Relaxed crystal structures

LiNb24O24 (Pm-3m), no spin, relaxed in r2SCAN:
{"group": "Pm-3m", "cell": {"a": 8.453}, "sites": [["Li", "1a", 0, 0, 0], ["Nb", "12i", 0, 0.2525, 0.2525], ["Nb", "12j", 0.5, 0.2504, 0.2504], ["O", "6e", 0.2417, 0, 0], ["O", "12h", 0.249, 0.5, 0], ["O", "6f", 0.2495, 0.5, 0.5]]}

Nb7O8 (Cmmm), relaxed in r2SCANh:
{"group": "Cmmm", "cell": {"a": 4.206, "b": 21.213, "c": 4.151}, "sites": [["Nb", "2c", 0.5, 0, 0.5], ["Nb", "4i", 0, 0.3991, 0], ["Nb", "4j", 0, 0.1012, 0.5], ["Nb", "4j", 0, 0.307, 0.5], ["O", "2b", 0.5, 0, 0], ["O", "2d", 0, 0, 0.5], ["O", "4i", 0, 0.0963, 0], ["O", "4i", 0, 0.3043, 0], ["O", "4j", 0, 0.1998, 0.5]]}

LiNb4O5 (Pmmn), no spin, relaxed in r2SCAN:
{"group": "Pmmn", "origin": 2, "cell": {"a": 6.613, "b": 6.806, "c": 4.889}, "sites": [["Nb", "4e", 0.25, 0.059, 0.0599], ["Nb", "4f", 0.0537, 0.25, 0.5582], ["O", "2b", 0.25, 0.75, 0.2177], ["O", "8g", 0.5427, 0.4585, 0.2512], ["Li", "2b", 0.25, 0.75, 0.795]]}

Nb5O6 (C2/m), relaxed in r2SCAN:
{"group": "C2/m", "cell": {"a": 9.846, "b": 4.223, "c": 6.577, "beta": 95.7}, "sites": [["Nb", "2b", 0, 0.5, 0], ["Nb", "4i", 0.1929, 0, 0.1432], ["Nb", "4i", 0.0747, 0, 0.7239], ["O", "4i", 0.7008, 0, 0.161], ["O", "4i", 0.5891, 0, 0.72], ["O", "4i", 0.1171, 0, 0.4158]]}
